Relaxed point defects in SnLi2O3 (C2/c)

Each is one defect in a periodic cell, named by the atoms that it adds and removes. Nearby atoms may have rearranged, and its site needn't be the most stable one. Unless it was free, the lattice is the bulk crystal's, which may come from another functional.

F in place of one O atom (FLi32O47Sn16, charge +1), loosely relaxed in r2SCAN:
96
Lattice="4.0689 0 -9.7841 -10.6709 0 -0.0531 -3.301 8.8968 -4.9186" pbc="T T T"
Li -7.748 8.2 -13.518
Li -2.515 8.18 -13.423
O -4.138 5.131 -12.342
O 1.217 5.143 -12.308
O -6.921 6.67 -12.29
O -1.594 6.697 -12.255
O -4.373 8.207 -12.209
O -9.724 8.257 -12.236
Sn -3.416 3.644 -11.065
Li -6.085 5.151 -11.07
Li -8.756 6.724 -11.062
Sn -6.092 8.088 -11.064
Li -6.084 2.29 -11.049
Li -0.749 2.29 -11.039
Sn 1.913 3.647 -11.019
Li -0.755 5.156 -11.028
Li -3.429 6.751 -11.03
Sn -0.764 8.102 -11.016
O -5.128 3.742 -9.891
O 0.203 3.759 -9.867
O -10.599 6.675 -9.857
O -7.803 8.201 -9.912
O -2.475 8.216 -9.879
O -7.909 2.248 -9.805
O -2.601 2.217 -9.825
O -8.066 5.14 -9.775
O -2.725 5.124 -9.754
O -5.268 6.664 -9.827
O -5.433 0.694 -9.738
O -0.048 0.683 -9.734
Sn -7.186 0.705 -8.702
Li -4.334 2.129 -8.689
Li -7.125 3.808 -8.666
Sn -1.765 0.795 -8.595
Li 0.889 2.165 -8.562
Li -1.711 3.738 -8.639
Sn -4.436 5.237 -8.609
Sn -9.777 5.252 -8.62
Li -7.111 6.615 -8.622
Li -1.772 6.589 -8.604
Li -9.788 8.189 -8.612
Li -4.442 8.185 -8.605
O -6.145 5.088 -7.451
O -3.483 0.684 -7.449
O 1.869 0.713 -7.413
F -6.285 2.22 -7.385
O -0.947 2.221 -7.362
O -0.826 5.136 -7.426
O -3.602 6.647 -7.376
O -8.949 6.673 -7.395
O -3.759 3.728 -7.306
O -9.075 3.76 -7.325
O -11.734 8.213 -7.345
O -6.416 8.2 -7.328
Li -2.778 2.279 -6.162
Li -8.13 5.142 -6.16
Li -2.685 5.161 -6.21
Li -10.773 6.75 -6.169
Li -5.463 6.779 -6.153
Sn -8.122 8.096 -6.164
Sn -2.772 8.081 -6.158
Li -5.453 0.636 -6.096
Li -0.178 0.707 -6.083
Li -8.224 2.316 -6.084
Sn -0.126 3.648 -6.132
Sn -5.376 3.739 -6.082
O -4.523 8.164 -5.056
O -9.959 2.23 -4.953
O -4.656 2.199 -4.969
O -7.126 3.754 -5.035
O -1.839 3.763 -4.986
O -12.63 6.677 -4.963
O -9.834 8.21 -5.024
O -7.429 0.704 -4.881
O -2.093 0.687 -4.853
O -10.103 5.13 -4.882
O -7.308 6.663 -4.935
O -4.746 5.174 -4.795
Sn -9.143 0.802 -3.718
Sn -3.804 0.798 -3.705
Li -6.476 2.149 -3.723
Li -1.142 2.153 -3.682
Li -9.21 3.747 -3.669
Sn -11.814 5.245 -3.733
Sn -6.497 5.259 -3.682
Li -9.165 6.594 -3.733
Li -3.807 6.558 -3.699
Li -3.801 3.761 -3.642
O -5.512 0.69 -2.553
O -0.184 0.678 -2.514
O -8.317 2.221 -2.496
O -2.98 2.221 -2.47
O -11.117 3.753 -2.436
O -5.772 3.765 -2.42
Li -7.422 0.697 -1.317
Li -2.159 0.684 -1.293

F in place of one O atom (FLi32O47Sn16, charge -1), loosely relaxed in r2SCAN:
96
Lattice="4.0689 0 -9.7841 -10.6709 0 -0.0531 -3.301 8.8968 -4.9186" pbc="T T T"
Li -7.71 8.188 -13.529
Li -2.466 8.176 -13.447
O -4.095 5.122 -12.37
O 1.233 5.137 -12.331
O -6.895 6.658 -12.298
O -1.574 6.656 -12.272
O -9.709 8.205 -12.236
O -4.347 8.199 -12.219
Sn -3.395 3.64 -11.061
Li -6.037 5.124 -11.053
Li -8.756 6.749 -11.077
Sn -6.069 8.084 -11.064
Li -6.091 2.301 -11.045
Li -0.747 2.294 -11.025
Sn 1.91 3.657 -11.014
Li -0.786 5.142 -11.007
Li -3.448 6.699 -11.004
Sn -0.757 8.078 -11.048
O -5.108 3.658 -9.985
O -2.551 2.199 -9.851
O 0.198 3.763 -9.875
O -5.264 6.662 -9.859
O -7.799 8.213 -9.921
O -2.462 8.21 -9.888
O -0.045 0.669 -9.756
O 2.707 2.228 -9.77
O -8.092 5.151 -9.774
O 0.041 6.656 -9.816
O -5.39 0.687 -9.746
O -2.754 5.121 -9.738
Li -7.134 6.641 -8.697
Sn -7.109 0.803 -8.609
Sn -1.756 0.79 -8.594
Li -4.393 2.123 -8.631
Li 0.881 2.144 -8.573
Sn -9.803 5.258 -8.615
Li -1.831 6.577 -8.594
Li -4.4 8.146 -8.614
Li -9.861 8.2 -8.569
Li -1.863 3.714 -8.509
Li -7.303 3.762 -8.468
Sn -4.469 5.139 -8.534
O -3.46 0.645 -7.449
O 1.843 0.67 -7.413
O -6.319 2.249 -7.387
O -0.872 2.162 -7.358
O -0.843 5.109 -7.415
O -3.536 6.713 -7.36
O -9.138 6.753 -7.388
O -3.468 3.544 -7.268
O -9.115 3.744 -7.338
F -6.949 5.359 -7.301
O -11.709 8.243 -7.35
O -6.419 8.196 -7.325
Li -0.058 0.685 -6.174
Li -8.071 2.319 -6.152
Sn -5.326 3.685 -6.245
Li -2.689 5.139 -6.206
Li -10.794 6.768 -6.186
Sn -8.128 8.062 -6.186
Li -5.518 0.705 -6.097
Li -2.738 2.222 -6.108
Sn -0.134 3.619 -6.128
Li -5.394 6.814 -6.131
Sn -2.753 8.117 -6.141
Li -8.256 5.118 -6.049
O -9.934 2.225 -4.958
O -7.09 3.752 -5.041
O -12.588 6.679 -4.962
O -9.83 8.208 -5.018
O -4.484 8.224 -4.997
O -7.416 0.671 -4.895
O -4.642 2.23 -4.913
O -1.805 3.741 -4.943
O -10.069 5.11 -4.89
O -4.735 5.189 -4.888
O -7.329 6.694 -4.888
O -2.091 0.685 -4.832
Li -6.451 2.185 -3.771
Sn -9.126 0.805 -3.729
Sn -3.812 0.803 -3.696
Li -1.134 2.133 -3.652
Li -9.129 3.73 -3.71
Li -3.81 3.749 -3.691
Sn -11.783 5.244 -3.737
Sn -6.451 5.233 -3.745
Li -9.107 6.599 -3.705
Li -3.78 6.601 -3.7
O -8.245 2.225 -2.555
O -5.517 0.691 -2.542
O -0.154 0.719 -2.519
O -2.978 2.221 -2.457
O -11.111 3.758 -2.425
O -5.745 3.773 -2.418
Li -7.385 0.717 -1.34
Li -2.217 0.706 -1.183

F in place of one O atom (FLi32O47Sn16, charge +1), loosely relaxed in HSE06:
96
Lattice="4.0689 0 -9.7841 -10.6709 0 -0.0531 -3.301 8.8968 -4.9186" pbc="T T T"
Li -7.739 8.203 -13.52
Li -2.413 8.21 -13.483
O -4.106 5.125 -12.352
O 1.224 5.129 -12.324
O -6.911 6.669 -12.289
O -1.569 6.677 -12.284
O -9.711 8.231 -12.228
O -4.389 8.209 -12.203
Li -6.098 2.284 -11.073
Sn -3.411 3.635 -11.071
Li -6.094 5.149 -11.056
Li -8.762 6.741 -11.079
Li -3.38 6.772 -11.108
Sn -6.084 8.091 -11.065
Li -0.741 2.281 -11.044
Sn 1.911 3.648 -11.024
Li -0.754 5.152 -11.044
Sn -0.745 8.099 -11.039
O -5.099 3.807 -9.885
O 0.207 3.767 -9.876
O -10.583 6.679 -9.859
O -7.78 8.201 -9.91
O -2.45 8.204 -9.897
O -5.406 0.692 -9.758
O -7.927 2.227 -9.848
O -2.596 2.231 -9.824
O -8.063 5.116 -9.76
O -2.664 5.128 -9.793
O -5.287 6.661 -9.793
O -0.077 0.677 -9.729
Li -7.141 3.684 -8.664
Li -1.626 3.731 -8.705
Sn -4.328 5.279 -8.665
Li -7.162 6.665 -8.691
Sn -7.105 0.803 -8.612
Sn -1.783 0.799 -8.591
Li 0.895 2.139 -8.574
Li -4.445 2.166 -8.622
Sn -9.765 5.249 -8.622
Li -1.682 6.623 -8.611
Li -9.78 8.198 -8.625
Li -4.459 8.203 -8.582
F -6.22 5.169 -7.517
O -3.477 0.689 -7.435
O 1.869 0.687 -7.417
O -0.965 2.223 -7.364
O -6.296 2.283 -7.411
O -0.812 5.13 -7.446
O -8.945 6.666 -7.393
O -3.679 6.669 -7.354
O -11.767 8.204 -7.35
O -9.105 3.766 -7.317
O -3.86 3.829 -7.303
O -6.422 8.198 -7.299
Li -8.16 2.308 -6.175
Li -10.809 6.75 -6.186
Sn -8.133 8.091 -6.165
Li -5.435 0.649 -6.145
Li -0.128 0.697 -6.124
Li -2.757 2.261 -6.126
Sn -5.45 3.566 -6.092
Sn -0.148 3.641 -6.139
Li -2.825 5.158 -6.122
Li -5.424 6.84 -6.075
Sn -2.785 8.101 -6.145
Li -8.319 5.151 -6.021
O -7.164 3.784 -5.05
O -1.842 3.772 -4.99
O -9.837 8.215 -5.022
O -4.483 8.22 -4.997
O -7.441 0.687 -4.865
O -4.61 2.188 -4.915
O 0.686 2.223 -4.899
O -10.109 5.125 -4.889
O -4.803 5.128 -4.903
O -7.305 6.668 -4.945
O -1.974 6.672 -4.918
O -2.102 0.67 -4.836
Sn -9.152 0.799 -3.732
Sn -3.791 0.78 -3.675
Li -6.483 2.105 -3.67
Li -1.139 2.147 -3.68
Li -9.219 3.736 -3.67
Li -3.804 3.74 -3.673
Sn -11.814 5.254 -3.741
Sn -6.482 5.255 -3.72
Li -9.159 6.609 -3.705
Li -3.801 6.61 -3.685
O -5.503 0.674 -2.554
O -0.175 0.676 -2.527
O -8.329 2.218 -2.49
O -2.979 2.218 -2.461
O -11.123 3.771 -2.439
O -5.786 3.757 -2.445
Li -7.509 0.692 -1.254
Li -2.16 0.71 -1.225

F in place of one O atom (FLi32O47Sn16, charge -1), relaxed in HSE06:
96
Lattice="4.0689 0 -9.7841 -10.6709 0 -0.0531 -3.301 8.8968 -4.9186" pbc="T T T"
Li -7.708 8.189 -13.531
Li -2.466 8.176 -13.448
O -4.083 5.114 -12.374
O 1.245 5.131 -12.337
O -6.894 6.657 -12.299
O -1.573 6.656 -12.27
O -9.722 8.212 -12.232
O -4.356 8.204 -12.214
Sn -3.396 3.636 -11.063
Li -6.04 5.123 -11.052
Li -8.758 6.748 -11.078
Sn -6.069 8.083 -11.064
Li -6.087 2.307 -11.043
Li -0.747 2.292 -11.023
Sn 1.91 3.657 -11.016
Li -0.786 5.14 -11.006
Li -3.45 6.697 -11.003
Sn -0.758 8.077 -11.046
O -5.099 3.67 -9.987
O -2.55 2.198 -9.85
O 0.208 3.77 -9.879
O -5.267 6.661 -9.859
O -7.785 8.215 -9.923
O -2.454 8.216 -9.892
O -0.054 0.659 -9.754
O 2.705 2.228 -9.771
O -8.108 5.145 -9.773
O 0.034 6.654 -9.815
O -5.4 0.681 -9.742
O -2.777 5.114 -9.729
Li -7.134 6.639 -8.697
Sn -7.108 0.807 -8.612
Sn -1.752 0.788 -8.597
Li -4.391 2.123 -8.632
Li 0.88 2.143 -8.572
Sn -9.807 5.261 -8.615
Li -1.839 6.576 -8.591
Li -4.401 8.15 -8.614
Li -9.865 8.203 -8.567
Li -1.877 3.715 -8.5
Li -7.306 3.766 -8.466
Sn -4.482 5.144 -8.529
O -3.449 0.637 -7.456
O 1.856 0.662 -7.419
O -6.317 2.248 -7.386
O -0.871 2.159 -7.358
O -0.837 5.099 -7.416
O -3.536 6.718 -7.358
O -9.15 6.759 -7.39
O -3.489 3.551 -7.256
O -9.123 3.749 -7.341
F -6.941 5.359 -7.314
O -6.431 8.203 -7.317
O -11.72 8.255 -7.345
Li -0.057 0.683 -6.176
Li -8.064 2.322 -6.152
Sn -5.323 3.676 -6.243
Li -2.685 5.137 -6.209
Li -10.795 6.77 -6.188
Sn -8.131 8.059 -6.184
Li -5.514 0.702 -6.097
Li -2.743 2.228 -6.113
Sn -0.129 3.616 -6.13
Li -8.241 5.113 -6.057
Li -5.396 6.814 -6.128
Sn -2.754 8.116 -6.141
O -9.93 2.226 -4.959
O -7.064 3.756 -5.046
O -12.583 6.679 -4.962
O -9.82 8.215 -5.021
O -4.474 8.229 -5.002
O -7.425 0.664 -4.893
O -4.643 2.231 -4.911
O -1.789 3.749 -4.946
O -10.07 5.102 -4.892
O -4.745 5.178 -4.886
O -7.33 6.695 -4.884
O -2.104 0.681 -4.831
Li -6.449 2.185 -3.771
Sn -9.125 0.807 -3.732
Sn -3.809 0.802 -3.695
Li -1.133 2.133 -3.652
Li -9.13 3.731 -3.708
Li -3.806 3.751 -3.692
Sn -11.779 5.246 -3.736
Sn -6.45 5.238 -3.74
Li -9.104 6.598 -3.704
Li -3.78 6.598 -3.704
O -8.242 2.226 -2.559
O -5.504 0.684 -2.545
O -0.141 0.715 -2.523
O -2.978 2.22 -2.457
O -11.12 3.766 -2.422
O -5.755 3.78 -2.413
Li -7.383 0.715 -1.34
Li -2.217 0.704 -1.182

F in place of one O atom (FLi32O47Sn16, atomic moments summing to 0.9 μB), loosely relaxed in HSE06:
96
Lattice="4.0689 0 -9.7841 -10.6709 0 -0.0531 -3.301 8.8968 -4.9186" pbc="T T T"
Li -7.738 8.197 -13.529
Li -2.445 8.2 -13.466
O -4.116 5.137 -12.323
O 1.236 5.13 -12.322
O -6.903 6.673 -12.301
O -1.605 6.678 -12.25
O -9.727 8.185 -12.238
O -4.383 8.218 -12.222
Li -6.097 2.284 -11.078
Sn -3.419 3.632 -11.059
Li -6.067 5.147 -11.078
Li -8.768 6.736 -11.09
Li -3.398 6.759 -11.08
Sn -6.076 8.097 -11.072
Li -0.755 2.292 -11.036
Sn 1.91 3.648 -11.025
Li -0.792 5.147 -11.003
Sn -0.752 8.095 -11.039
O -5.113 3.797 -9.884
O 0.21 3.765 -9.87
O -7.774 8.195 -9.921
O -2.453 8.209 -9.887
O -5.398 0.667 -9.779
O -2.599 2.223 -9.825
O 2.733 2.219 -9.811
O -8.071 5.123 -9.778
O -2.671 5.138 -9.8
O -10.595 6.677 -9.85
O -5.23 6.678 -9.846
O -0.08 0.679 -9.736
Li -7.111 3.69 -8.662
Sn -4.343 5.277 -8.654
Li -7.159 6.672 -8.713
Sn -7.118 0.776 -8.627
Sn -1.782 0.808 -8.595
Li 0.894 2.138 -8.576
Li -4.466 2.17 -8.593
Li -1.744 3.748 -8.608
Sn -9.762 5.244 -8.626
Li -1.693 6.616 -8.609
Li -9.794 8.2 -8.617
Li -4.454 8.203 -8.591
F -6.258 5.347 -7.676
O -3.477 0.688 -7.439
O 1.843 0.665 -7.422
O -6.301 2.203 -7.44
O -0.948 2.218 -7.364
O -3.725 3.823 -7.355
O -0.799 5.131 -7.439
O -8.963 6.675 -7.395
O -3.677 6.677 -7.35
O -11.761 8.201 -7.36
O -9.088 3.767 -7.314
O -6.419 8.213 -7.303
Li -5.445 0.662 -6.174
Li -8.121 2.309 -6.181
Li -10.803 6.745 -6.189
Sn -8.133 8.091 -6.172
Sn -2.782 8.093 -6.151
Li -0.112 0.696 -6.137
Li -2.774 2.286 -6.138
Sn -5.446 3.584 -6.088
Sn -0.136 3.639 -6.138
Li -2.828 5.144 -6.115
Li -5.426 6.814 -6.073
Li -8.29 5.138 -6.015
O -1.829 3.767 -4.988
O -9.837 8.215 -5.023
O -4.491 8.214 -5.01
O -7.442 0.685 -4.87
O -4.606 2.187 -4.893
O 0.684 2.217 -4.903
O -7.235 3.769 -4.93
O -10.1 5.126 -4.892
O -7.311 6.669 -4.946
O -1.957 6.665 -4.925
O -2.097 0.672 -4.84
O -4.772 5.173 -4.815
Sn -9.15 0.803 -3.73
Sn -3.793 0.781 -3.676
Li -6.486 2.134 -3.686
Li -1.134 2.149 -3.687
Li -9.106 3.74 -3.745
Li -3.826 3.752 -3.653
Sn -11.804 5.247 -3.74
Sn -6.484 5.255 -3.697
Li -9.152 6.607 -3.706
Li -3.815 6.58 -3.683
O -5.512 0.671 -2.552
O -0.176 0.676 -2.53
O -8.335 2.21 -2.475
O -2.981 2.223 -2.461
O -11.121 3.768 -2.439
O -5.785 3.756 -2.41
Li -7.523 0.692 -1.245
Li -2.162 0.711 -1.233
